Relaxed surfaces of Sc5Cu2 (I4/mmm)

Miller indices refer to the conventional cell with roughly a = 3.3 Å, c = 26.2 Å. A slab's termination, or an adsorbate's site, needn't be the most stable one. Unless it was free, the lattice is the bulk crystal's, which may come from another functional.

A (001) slab (2 Cu and 5 Sc atoms), relaxed in RPBE:
7
Lattice="3.2833 0 0 0 3.2833 0 0 0 26.3508" pbc="T T F"
Sc 0 0 7.49
Cu 1.642 1.642 8.969
Sc 0 0 10.73
Sc 1.642 1.642 13.175
Sc 0 0 15.621
Cu 1.642 1.642 17.381
Sc 0 0 18.861

A (001) slab with CO added as an adsorbate (1 C, 8 Cu, 1 O and 20 Sc atoms), relaxed in RPBE with the first 16 atoms held:
30
Lattice="6.5666 0 0 0 6.5666 0 0 0 26.3508" pbc="T T F"
Sc 0 0 6.241
Sc 3.283 0 6.241
Sc 0 3.283 6.241
Sc 3.283 3.283 6.241
Cu 1.642 1.642 7.72
Cu 4.925 1.642 7.72
Cu 1.642 4.925 7.72
Cu 4.925 4.925 7.72
Sc 0 0 9.481
Sc 3.283 0 9.481
Sc 0 3.283 9.481
Sc 3.283 3.283 9.481
Sc 1.642 1.642 11.925
Sc 4.925 1.642 11.925
Sc 1.642 4.925 11.925
Sc 4.925 4.925 11.925
Sc 3.293 0.018 14.377
Sc 6.548 0.009 14.375
Sc 3.293 3.265 14.377
Sc 6.548 3.274 14.375
Cu 1.705 4.925 15.962
Cu 1.622 1.642 16.06
Cu 4.909 1.642 16.128
Cu 4.887 4.925 16.053
Sc 0.041 3.321 17.599
Sc 0.041 6.529 17.599
Sc 3.205 3.332 17.733
Sc 3.205 6.518 17.733
C 1.528 4.925 18.139
O 2.757 4.925 18.926

A (001) slab with CO added as an adsorbate (1 C, 8 Cu, 1 O and 20 Sc atoms), relaxed in RPBE with the first 16 atoms held:
30
Lattice="6.5666 0 0 0 6.5666 0 0 0 26.3508" pbc="T T F"
Sc 0 0 6.241
Sc 3.283 0 6.241
Sc 0 3.283 6.241
Sc 3.283 3.283 6.241
Cu 1.642 1.642 7.72
Cu 4.925 1.642 7.72
Cu 1.642 4.925 7.72
Cu 4.925 4.925 7.72
Sc 0 0 9.481
Sc 3.283 0 9.481
Sc 0 3.283 9.481
Sc 3.283 3.283 9.481
Sc 1.642 1.642 11.925
Sc 4.925 1.642 11.925
Sc 1.642 4.925 11.925
Sc 4.925 4.925 11.925
Sc 0.008 0.008 14.326
Sc 3.256 0.017 14.393
Sc 0.017 3.256 14.393
Sc 3.295 3.295 14.381
Cu 4.95 4.95 15.929
Cu 1.621 1.621 16.028
Cu 4.881 1.663 16.077
Cu 1.663 4.881 16.077
Sc 0.045 0.045 17.603
Sc 3.127 3.127 17.652
Sc 6.385 3.378 17.71
Sc 3.378 6.385 17.71
C 5.214 5.214 18.182
O 4.332 4.332 18.77
